Relaxed structures from a DFT study of these cases:
- an O dangling bond (backed by one Si) with added OH near the interface of SiO2 on Si(001)
- an O dangling bond (backed by one Si) near the interface of SiO2 on Si(001)

They can include metastable forms and reference structures, such as a clean host or a free molecule. Learned potentials proposed many of the starting structures, and made any amorphous part.

A periodic cell (H6O87Si166), relaxed in r2SCAN:
259
Lattice="12.1738 0 0 0 12.1738 0 -0.3008 0.1299 29.8115" pbc="T T T"
O 5.978 6.068 0.099
Si 9.367 11.248 0.109
O 3.816 1.387 0.211
Si 2.466 8.948 0.391
Si 2.265 0.922 0.535
O 10.425 10.086 0.474
Si 4.49 5.55 0.638
Si 11.734 7.673 0.632
Si 7.122 10.566 0.628
Si 5.293 1.918 0.703
Si 11.914 3.908 0.727
Si 7.466 6.617 0.669
Si 9.566 3.282 0.888
O 9.888 0.303 1.01
Si 2.33 10.979 1.674
Si 3.525 7.342 1.817
Si 6.12 0.077 1.926
Si 1.121 2.433 1.944
Si 7.21 8.589 1.93
Si 10.914 9.43 1.921
Si 8.42 4.965 2.031
Si 12.109 5.866 1.982
Si 4.827 3.736 2.071
Si 9.668 1.394 2.216
Si 4.178 11.559 3.145
Si 5.331 8.011 3.238
Si 0.522 10.417 3.16
Si 2.923 3.141 3.314
Si 1.772 6.642 3.256
Si 9.046 9.094 3.329
Si 7.811 0.69 3.433
Si 11.588 1.784 3.447
Si 6.65 4.285 3.409
Si 10.253 5.555 3.385
Si 1.13 8.55 4.541
Si 3.55 1.221 4.561
Si 5.998 6.181 4.641
Si 4.757 9.805 4.629
Si 10.882 3.68 4.693
Si 2.37 4.919 4.721
Si 8.448 10.963 4.669
Si -0.042 12.111 4.72
Si 7.211 2.483 4.788
Si 9.658 7.344 4.758
Si 1.784 0.611 6.018
Si 5.336 1.837 6.021
Si 0.526 4.309 6.047
Si 4.207 5.532 6.039
Si 11.527 7.974 6.019
Si 2.934 9.158 5.973
Si 6.599 10.372 6.011
Si 10.267 11.559 6.046
Si 9.07 3.076 6.08
Si 7.805 6.739 6.059
Si 9.674 1.232 7.398
Si 1.147 2.458 7.369
Si 4.781 3.68 7.383
Si 8.433 4.907 7.414
Si -0.069 6.139 7.392
Si 3.571 7.357 7.38
Si 7.209 8.563 7.41
Si 10.883 9.759 7.418
Si 2.362 10.968 7.382
Si 5.99 12.198 7.38
Si 7.826 0.643 8.735
Si 11.498 1.861 8.745
Si 2.96 3.083 8.742
Si 4.176 11.577 8.75
Si 6.604 4.277 8.76
Si 10.274 5.527 8.75
Si 1.756 6.73 8.751
Si 5.392 7.944 8.77
Si 9.046 9.15 8.774
Si 0.534 10.397 8.759
Si -0.071 0.057 10.119
Si 3.565 1.25 10.095
Si 7.237 2.464 10.117
Si 10.901 3.697 10.108
Si 2.375 4.904 10.115
Si 5.99 6.099 10.136
Si 9.641 7.311 10.137
Si 1.126 8.554 10.097
Si 4.789 9.771 10.121
Si 8.438 11.003 10.104
Si 5.395 1.851 11.449
Si 2.951 9.144 11.448
Si 1.748 0.666 11.485
Si 9.067 3.108 11.47
Si 0.569 4.283 11.477
Si 4.172 5.501 11.524
Si 7.819 6.686 11.511
Si 11.481 7.933 11.463
Si 6.614 10.402 11.468
Si 10.262 11.633 11.459
Si 6 0.057 12.835
Si 9.685 1.304 12.829
Si -0.032 6.108 12.817
Si 7.193 8.555 12.795
Si 10.833 9.774 12.774
Si 2.335 10.968 12.775
Si 1.188 2.489 12.896
Si 4.81 3.643 12.853
Si 8.452 4.872 12.922
Si 3.535 7.354 12.861
Si 8.994 9.204 14.131
Si 0.5 10.333 14.097
Si 4.143 11.561 14.139
Si 7.835 0.753 14.169
Si 11.5 1.911 14.223
Si 10.359 5.521 14.198
Si 5.377 7.987 14.173
Si 3.051 3.02 14.291
Si 6.584 4.233 14.28
Si 1.738 6.704 14.258
Si -0.095 12.161 15.431
Si 5.978 6.167 15.493
Si 9.725 7.411 15.453
Si 8.371 11.072 15.451
Si 3.593 1.113 15.636
Si 2.51 4.899 15.608
Si 1.052 8.555 15.566
Si 4.776 9.792 15.559
Si 10.932 3.724 15.651
Si 7.163 2.406 15.751
Si 7.94 6.599 16.658
Si 10.285 11.444 16.735
Si 1.781 0.111 16.822
Si 2.832 9.359 16.827
Si 6.44 10.937 16.793
Si 8.899 3.568 16.903
Si 0.694 4.333 16.944
Si 11.259 8.469 16.909
Si 5.55 1.072 16.997
Si 4.309 5.581 17.022
O 8.303 5.079 17.15
O 10.739 9.965 17.277
O 2.332 10.83 17.335
O 0.42 5.788 17.627
H 4.8 4.348 17.712
H 10.04 0.16 17.902
O 7.825 7.633 17.915
O 1.269 0.77 18.222
O 1.052 3.357 18.206
O 3.059 8.418 18.156
O 6.873 10.166 18.191
O 9.242 3.122 18.445
O 11.364 7.853 18.42
Si 4.122 7.295 18.672
Si 7.005 8.678 18.826
Si 11.735 6.357 18.868
O 10.395 5.481 19.026
O 5.514 8.081 18.985
Si 1.591 2.101 19.064
Si 4.641 1.395 19.198
O 3.203 2.192 19.26
Si 9.668 4.168 19.619
O 4.425 12.059 19.801
O 3.703 6.651 20.111
O 5.641 2.202 20.191
O 0.452 6.336 20.204
O 7.82 8.805 20.213
O 8.39 4.669 20.444
O 0.783 1.995 20.466
O 10.743 3.424 20.535
H 2.196 11.121 20.496
O 6.04 5.717 20.84
Si 3.519 11.445 21.018
O 10.594 0.865 21.138
O 8.007 1.473 21.062
O 8.717 11.138 21.108
Si 11.529 2.199 21.2
O 1.524 8.923 21.196
Si 4.659 6.369 21.396
Si 6.567 2.049 21.51
Si 7.26 4.941 21.546
Si 8.122 9.693 21.53
Si 9.106 0.433 21.635
Si 0.503 6.812 21.731
O 4.232 10.165 21.695
H 1.209 9.573 21.842
O 11.293 7.558 22.078
O 1.789 7.785 22.084
O 3.347 0.402 22.171
O 6.761 3.521 22.152
O 5.041 7.728 22.174
O 6.736 9.817 22.338
O 3.966 5.276 22.369
O 9.217 9.029 22.499
O 5.87 1.077 22.616
Si 5.233 9.275 22.582
O 11.759 2.63 22.743
O 0.742 5.527 22.67
O 7.783 5.854 22.78
Si 4.346 1.151 23.192
O 3.925 2.702 23.166
O 9.986 4.589 23.231
Si 10.379 8.21 23.232
O 9.01 0.505 23.252
Si 3.877 4.24 23.605
Si 10.98 3.487 23.875
Si 8.948 5.65 23.882
O 9.714 7.048 24.146
Si 1.062 5.225 24.225
O 11.305 9.134 24.202
O 4.971 9.433 24.184
O 2.458 4.454 24.343
O 11.279 0.232 24.455
Si 9.819 0.912 24.58
O 4.24 0.446 24.654
O 10.043 2.503 24.742
O 5.05 4.51 24.697
O -0.102 4.248 24.798
O 1.684 12 24.927
O 1.106 6.619 25.026
O 4.811 7.049 25.122
O 8.377 5.094 25.276
Si 5.432 8.507 25.436
O 7.06 8.492 25.584
Si 0.214 12.159 25.592
Si 3.078 12.269 25.729
Si 11.182 9.372 25.817
O 9.041 0.416 25.882
Si 4.95 5.626 25.867
O 9.587 9.432 26.064
O -0.236 10.742 26.279
Si 1.108 7.354 26.467
O 2.258 8.495 26.472
O 0.312 1.312 26.555
O 11.859 8.127 26.621
Si 8.075 9.253 26.601
O 2.907 1.381 26.709
O 3.287 10.987 26.686
Si 7.742 5.063 26.754
O 3.677 5.271 26.776
O 6.282 5.754 26.763
O 7.448 10.732 26.823
O 4.813 8.97 26.865
O 7.438 3.541 27.185
Si 3.311 9.465 27.228
Si 8.268 12.079 27.183
Si 1.561 1.92 27.445
O 1.76 3.541 27.604
O 1.374 6.196 27.589
O 7.262 1.022 27.757
Si 2.476 5.002 27.813
O 8.737 5.849 27.769
O 8.187 8.449 27.995
Si 7.279 2.503 28.404
O 9.325 11.724 28.354
Si 8.744 7.139 28.786
O 3.002 9.379 28.817
O 1.277 1.205 28.873
H -0.157 4.278 29.13
O 5.89 2.604 29.244
H 6.033 10.48 29.196
O 8.561 2.786 29.342
O 3.154 5.149 29.28
O 10.272 7.413 29.319
O 0.669 8.453 29.807

A periodic cell (H6O87Si166), relaxed in r2SCAN:
259
Lattice="12.1738 0 0 0 12.1738 0 -0.3008 0.1299 29.8115" pbc="T T T"
O 0.968 8.324 -0.001
O 5.977 6.067 0.103
Si 9.363 11.248 0.11
O 3.814 1.386 0.213
Si 2.464 8.947 0.396
Si 2.263 0.923 0.538
O 10.42 10.086 0.476
Si 4.488 5.55 0.64
Si 11.73 7.673 0.631
Si 7.118 10.564 0.629
Si 5.292 1.919 0.702
Si 11.912 3.906 0.731
Si 7.465 6.616 0.671
Si 9.563 3.282 0.89
O 9.883 0.302 1.012
Si 2.326 10.979 1.677
Si 3.522 7.34 1.821
Si 6.117 0.076 1.926
Si 1.119 2.432 1.95
Si 7.207 8.587 1.933
Si 10.911 9.429 1.921
Si 8.418 4.963 2.034
Si 12.106 5.865 1.982
Si 4.825 3.734 2.073
Si 9.665 1.393 2.217
Si 4.176 11.557 3.146
Si 5.329 8.007 3.241
Si 0.519 10.414 3.162
Si 2.922 3.138 3.317
Si 1.769 6.639 3.258
Si 9.044 9.091 3.331
Si 7.808 0.687 3.435
Si 11.584 1.781 3.45
Si 6.648 4.282 3.412
Si 10.252 5.552 3.387
Si 1.127 8.547 4.543
Si 3.548 1.217 4.564
Si 5.995 6.177 4.644
Si 4.754 9.802 4.63
Si 10.879 3.677 4.696
Si 2.367 4.916 4.724
Si 8.445 10.959 4.671
Si -0.045 12.107 4.722
Si 7.208 2.48 4.79
Si 9.655 7.341 4.761
Si 1.782 0.606 6.02
Si 5.334 1.832 6.023
Si 0.523 4.304 6.049
Si 4.204 5.527 6.042
Si 11.525 7.969 6.021
Si 2.932 9.153 5.974
Si 6.597 10.367 6.013
Si 10.264 11.555 6.048
Si 9.067 3.071 6.082
Si 7.803 6.734 6.062
Si 9.672 1.226 7.401
Si 1.145 2.452 7.371
Si 4.778 3.674 7.385
Si 8.43 4.901 7.417
Si -0.072 6.134 7.394
Si 3.568 7.352 7.382
Si 7.206 8.558 7.412
Si 10.88 9.754 7.421
Si 2.359 10.963 7.384
Si 5.987 12.193 7.382
Si 7.825 0.636 8.738
Si 11.497 1.854 8.747
Si 2.958 3.075 8.744
Si 6.601 4.269 8.763
Si 10.271 5.521 8.753
Si 1.754 6.724 8.752
Si 5.389 7.937 8.772
Si 9.044 9.143 8.775
Si 0.532 10.391 8.761
Si 4.173 11.57 8.751
Si -0.073 0.05 10.122
Si 3.562 1.242 10.097
Si 7.234 2.455 10.12
Si 10.899 3.69 10.11
Si 2.373 4.896 10.117
Si 5.987 6.091 10.138
Si 9.638 7.304 10.14
Si 1.123 8.547 10.099
Si 4.786 9.763 10.123
Si 8.436 10.996 10.106
Si 2.948 9.136 11.45
Si 1.746 0.657 11.489
Si 5.392 1.84 11.453
Si 9.065 3.099 11.471
Si 0.568 4.274 11.479
Si 4.169 5.493 11.526
Si 7.816 6.677 11.514
Si 11.478 7.925 11.465
Si 6.611 10.394 11.469
Si 10.261 11.623 11.463
Si 9.683 1.294 12.829
Si -0.035 6.099 12.817
Si 7.19 8.548 12.796
Si 10.833 9.765 12.779
Si 2.333 10.958 12.781
Si 5.995 12.219 12.839
Si 1.185 2.479 12.899
Si 4.806 3.634 12.855
Si 8.449 4.862 12.922
Si 3.532 7.347 12.861
Si 8.992 9.194 14.133
Si 0.501 10.322 14.104
Si 4.14 11.548 14.148
Si 7.832 0.743 14.168
Si 11.497 1.898 14.225
Si 10.357 5.507 14.197
Si 5.374 7.98 14.174
Si 3.049 3.006 14.294
Si 6.582 4.221 14.279
Si 1.735 6.695 14.258
Si 9.725 7.398 15.449
Si -0.097 12.15 15.437
Si 5.982 6.161 15.487
Si 8.37 11.064 15.45
Si 3.591 1.1 15.644
Si 2.501 4.887 15.605
Si 1.051 8.541 15.575
Si 4.777 9.779 15.571
Si 10.925 3.709 15.652
Si 7.155 2.392 15.75
Si 7.943 6.588 16.658
Si 10.281 11.433 16.74
Si 1.777 0.102 16.829
Si 2.83 9.349 16.84
Si 6.443 10.931 16.797
Si 8.888 3.551 16.902
Si 0.686 4.321 16.941
Si 11.253 8.456 16.91
Si 5.546 1.061 17.009
Si 4.308 5.571 17.006
O 8.288 5.062 17.142
O 10.733 9.951 17.277
O 2.324 10.818 17.347
O 0.406 5.775 17.621
H 4.795 4.352 17.72
H 10.036 0.146 17.908
O 7.844 7.623 17.915
O 1.266 0.763 18.227
O 1.051 3.348 18.203
O 3.054 8.422 18.199
O 6.89 10.16 18.191
O 9.219 3.102 18.445
O 11.359 7.838 18.422
Si 4.146 7.283 18.652
Si 7.025 8.672 18.823
Si 11.707 6.333 18.86
O 10.362 5.464 18.993
O 5.531 8.074 18.961
Si 1.587 2.095 19.068
Si 4.635 1.385 19.214
O 3.199 2.189 19.262
Si 9.65 4.153 19.612
O 4.414 12.056 19.821
O 3.706 6.67 20.101
O 5.635 2.2 20.201
O 0.407 6.286 20.203
H 2.108 8.57 20.229
O 7.828 8.799 20.215
O 8.377 4.66 20.441
O 0.777 1.997 20.468
O 10.738 3.423 20.522
H 2.173 11.13 20.498
O 6.03 5.714 20.834
O 1.52 8.833 20.958
Si 3.491 11.44 21.033
O 10.584 0.871 21.139
O 8.002 1.48 21.074
O 8.703 11.144 21.104
Si 11.523 2.201 21.199
Si 4.653 6.366 21.397
Si 6.56 2.051 21.522
Si 7.251 4.941 21.545
Si 8.115 9.698 21.531
Si 9.1 0.434 21.639
Si 0.492 6.832 21.712
O 4.203 10.139 21.676
O 1.816 7.786 21.945
O 11.297 7.596 22.067
O 3.347 0.389 22.195
O 6.749 3.526 22.159
O 5.035 7.721 22.177
O 6.716 9.821 22.318
O 3.95 5.27 22.355
O 9.204 9.042 22.51
O 5.866 1.083 22.631
Si 5.218 9.274 22.576
O 11.754 2.644 22.739
O 0.73 5.571 22.683
O 7.775 5.863 22.772
Si 4.341 1.151 23.207
O 3.911 2.701 23.171
O 9.972 4.592 23.221
Si 10.383 8.231 23.228
O 9.008 0.499 23.256
Si 3.86 4.241 23.601
Si 10.97 3.497 23.87
Si 8.944 5.662 23.873
O 9.719 7.053 24.13
Si 1.049 5.245 24.229
O 11.292 9.144 24.217
O 4.969 9.438 24.179
O 2.441 4.462 24.335
O 11.281 0.244 24.459
Si 9.818 0.916 24.582
O 4.242 0.457 24.675
O 10.034 2.509 24.736
O 5.034 4.52 24.689
O -0.118 4.266 24.794
O 1.686 12.01 24.945
O 1.107 6.63 25.042
O 4.803 7.058 25.121
O 8.371 5.109 25.269
Si 5.428 8.516 25.434
O 7.055 8.499 25.587
Si 0.212 12.166 25.597
Si 3.077 12.279 25.745
Si 11.176 9.381 25.827
O 9.04 0.422 25.885
Si 4.939 5.633 25.863
O 9.581 9.437 26.083
O -0.245 10.754 26.289
Si 1.104 7.367 26.48
O 2.255 8.507 26.485
O 0.307 1.323 26.561
O 11.855 8.139 26.635
Si 8.067 9.259 26.608
O 2.905 1.393 26.724
Si 7.736 5.071 26.747
O 3.287 11 26.707
O 3.666 5.278 26.773
O 6.272 5.754 26.758
O 7.44 10.739 26.826
O 4.811 8.981 26.863
O 7.439 3.548 27.183
Si 3.311 9.475 27.236
Si 8.264 12.085 27.183
Si 1.554 1.93 27.451
O 1.75 3.551 27.609
O 1.371 6.209 27.604
O 7.26 1.029 27.757
Si 2.47 5.011 27.816
O 8.729 5.858 27.763
O 8.171 8.455 28.004
Si 7.277 2.51 28.402
O 9.319 11.726 28.356
Si 8.738 7.143 28.786
O 3.008 9.379 28.827
O 1.27 1.215 28.88
H -0.16 4.274 29.133
O 5.888 2.608 29.245
H 6.027 10.476 29.2
O 8.558 2.791 29.342
O 3.155 5.15 29.28
O 10.267 7.416 29.319

A periodic cell (H6O87Si166), relaxed in HSE06:
259
Lattice="12.1738 0 0 0 12.1738 0 -0.3008 0.1299 29.8115" pbc="T T T"
O 0.972 8.331 0.031
O 5.986 6.081 0.132
Si 9.374 11.264 0.133
O 3.825 1.377 0.254
Si 2.467 8.955 0.413
O 10.435 10.115 0.513
Si 2.272 0.926 0.567
Si 5.303 1.915 0.726
Si 4.496 5.56 0.651
Si 7.472 6.627 0.694
Si 11.731 7.685 0.654
Si 7.133 10.572 0.656
Si 11.913 3.912 0.767
Si 9.568 3.297 0.926
O 9.873 0.329 1.024
Si 2.332 10.982 1.7
Si 3.527 7.346 1.835
Si 10.918 9.439 1.946
Si 6.124 0.077 1.953
Si 1.124 2.436 1.974
Si 12.108 5.877 2.005
Si 7.214 8.596 1.956
Si 4.83 3.741 2.081
Si 8.422 4.978 2.061
Si 9.665 1.404 2.241
Si 0.528 10.416 3.184
Si 4.181 11.558 3.164
Si 2.929 3.145 3.33
Si 1.775 6.645 3.273
Si 5.332 8.013 3.255
Si 6.649 4.288 3.425
Si 10.257 5.561 3.408
Si 9.05 9.095 3.351
Si 7.813 0.69 3.457
Si 11.59 1.782 3.466
Si 3.553 1.222 4.572
Si 1.135 8.55 4.558
Si 4.758 9.804 4.644
Si 10.884 3.68 4.704
Si 2.373 4.921 4.734
Si 5.998 6.183 4.653
Si 8.45 10.962 4.687
Si -0.042 12.109 4.738
Si 7.21 2.486 4.803
Si 9.66 7.347 4.779
Si 1.788 0.611 6.026
Si 5.337 1.835 6.03
Si 4.209 5.531 6.049
Si 11.531 7.973 6.031
Si 2.937 9.156 5.985
Si 6.601 10.369 6.023
Si 9.072 3.076 6.088
Si 0.528 4.308 6.054
Si 7.805 6.738 6.07
Si 10.268 11.557 6.059
Si 9.675 1.231 7.403
Si 1.149 2.456 7.372
Si 4.781 3.677 7.388
Si 8.434 4.904 7.42
Si -0.068 6.136 7.397
Si 3.572 7.354 7.387
Si 7.209 8.56 7.418
Si 10.885 9.756 7.427
Si 2.363 10.967 7.387
Si 5.99 12.196 7.385
Si 7.827 0.639 8.736
Si 11.5 1.858 8.744
Si 2.961 3.078 8.742
Si 6.604 4.271 8.761
Si 10.275 5.523 8.751
Si 1.757 6.725 8.752
Si 5.393 7.938 8.773
Si 9.047 9.145 8.776
Si 0.535 10.395 8.761
Si 4.176 11.573 8.75
Si -0.071 0.054 10.116
Si 3.564 1.244 10.092
Si 7.236 2.457 10.114
Si 10.902 3.692 10.104
Si 2.375 4.897 10.111
Si 5.99 6.091 10.132
Si 9.639 7.304 10.135
Si 1.125 8.549 10.092
Si 4.788 9.766 10.117
Si 8.439 10.999 10.1
Si 5.394 1.842 11.444
Si 2.95 9.138 11.439
Si 1.748 0.66 11.48
Si 9.068 3.1 11.461
Si 0.57 4.273 11.469
Si 4.172 5.492 11.516
Si 7.818 6.675 11.505
Si 11.48 7.926 11.454
Si 6.614 10.398 11.457
Si 10.263 11.627 11.453
Si 9.684 1.296 12.817
Si 4.805 3.634 12.843
Si -0.034 6.099 12.801
Si 3.533 7.346 12.844
Si 7.191 8.549 12.776
Si 10.836 9.767 12.762
Si 2.333 10.959 12.764
Si 5.999 12.221 12.825
Si 1.186 2.48 12.889
Si 8.449 4.859 12.91
Si 5.376 7.981 14.149
Si 8.992 9.199 14.107
Si 0.504 10.321 14.085
Si 4.141 11.55 14.125
Si 7.832 0.747 14.153
Si 11.498 1.898 14.21
Si 10.358 5.504 14.177
Si 1.737 6.694 14.236
Si 3.05 3.007 14.281
Si 6.581 4.219 14.264
Si 9.722 7.399 15.416
Si 8.374 11.065 15.426
Si -0.096 12.147 15.416
Si 5.982 6.162 15.461
Si 4.777 9.78 15.539
Si 3.593 1.095 15.622
Si 10.925 3.709 15.634
Si 2.5 4.891 15.585
Si 1.056 8.538 15.55
Si 7.149 2.39 15.735
Si 7.942 6.593 16.628
Si 10.286 11.423 16.715
Si 1.782 0.093 16.804
Si 2.837 9.344 16.813
Si 6.442 10.931 16.761
Si 8.882 3.556 16.877
Si 0.689 4.313 16.923
Si 11.253 8.447 16.873
Si 5.54 1.05 16.991
Si 4.31 5.574 16.977
O 8.287 5.067 17.1
O 10.741 9.941 17.238
O 2.329 10.81 17.314
O 0.405 5.755 17.619
H 4.795 4.352 17.685
H 10.042 0.127 17.89
O 7.846 7.63 17.882
O 1.278 0.75 18.204
O 1.068 3.325 18.163
O 3.067 8.416 18.169
O 6.884 10.158 18.151
O 9.196 3.109 18.421
O 11.347 7.823 18.378
Si 4.158 7.28 18.628
Si 11.692 6.326 18.838
Si 7.029 8.677 18.791
O 5.541 8.07 18.932
Si 1.595 2.081 19.043
O 10.351 5.455 18.971
Si 4.632 1.359 19.209
O 3.205 2.175 19.246
Si 9.644 4.146 19.592
O 4.391 12.042 19.829
O 3.733 6.655 20.073
H 2.025 8.622 20.132
O 5.645 2.157 20.19
O 0.371 6.295 20.191
O 7.835 8.82 20.179
O 0.775 1.987 20.436
O 8.391 4.653 20.445
O 10.738 3.402 20.479
H 2.151 11.148 20.548
O 6.06 5.732 20.83
O 1.446 8.866 20.869
O 10.587 0.865 21.138
O 8.005 1.466 21.096
O 8.71 11.141 21.119
Si 3.481 11.444 21.06
Si 11.525 2.195 21.173
Si 4.67 6.364 21.375
Si 6.559 2.037 21.519
Si 7.261 4.933 21.542
Si 8.109 9.694 21.512
Si 9.111 0.428 21.654
Si 0.478 6.865 21.686
O 4.187 10.141 21.7
O 1.773 7.866 21.851
O 6.738 3.52 22.129
O 11.28 7.603 22.067
O 3.359 0.395 22.218
O 5.014 7.718 22.17
O 3.975 5.255 22.322
O 6.704 9.807 22.285
O 9.181 9.025 22.497
O 5.869 1.09 22.646
Si 5.212 9.266 22.574
O 11.759 2.657 22.704
O 0.766 5.626 22.665
O 7.776 5.829 22.787
Si 4.349 1.159 23.227
O 3.919 2.706 23.189
O 9.985 4.596 23.224
Si 10.362 8.231 23.224
O 9.037 0.498 23.27
Si 3.879 4.253 23.585
Si 10.994 3.503 23.85
Si 8.949 5.65 23.882
O 9.704 7.052 24.123
Si 1.072 5.273 24.204
O 11.264 9.146 24.215
O 4.992 9.427 24.179
O 2.463 4.496 24.309
O 11.305 0.257 24.477
Si 9.844 0.925 24.593
O 4.249 0.471 24.697
O 10.07 2.517 24.727
O 5.048 4.545 24.67
O -0.085 4.279 24.753
O 1.127 6.643 25.037
O 1.7 12.017 24.967
O 4.807 7.068 25.156
O 8.398 5.103 25.288
Si 5.434 8.525 25.453
O 7.057 8.518 25.619
Si 0.227 12.164 25.617
Si 3.087 0.115 25.768
Si 11.178 9.376 25.826
O 9.069 0.443 25.902
Si 4.95 5.631 25.864
O 9.591 9.428 26.109
O -0.237 10.746 26.284
Si 1.121 7.37 26.477
O 2.262 8.515 26.501
O 0.324 1.307 26.596
O 11.871 8.136 26.623
Si 8.077 9.272 26.633
O 2.915 1.398 26.748
O 3.288 11.011 26.729
Si 7.752 5.075 26.76
O 3.688 5.243 26.774
O 6.287 5.746 26.75
O 7.47 10.759 26.84
O 4.81 9.003 26.872
O 7.454 3.561 27.215
Si 8.294 12.102 27.199
Si 3.312 9.486 27.253
Si 1.566 1.929 27.478
O 1.76 3.551 27.633
O 1.397 6.206 27.589
O 7.295 1.046 27.773
Si 2.49 5.008 27.819
O 8.729 5.879 27.776
O 8.175 8.47 28.03
Si 7.294 2.52 28.429
O 9.335 11.735 28.38
Si 8.741 7.156 28.804
O 3.005 9.388 28.843
O 1.288 1.223 28.909
H -0.165 4.275 29.168
H 6.043 10.486 29.228
O 5.903 2.591 29.269
O 3.174 5.171 29.28
O 10.265 7.428 29.346
O 8.562 2.82 29.376
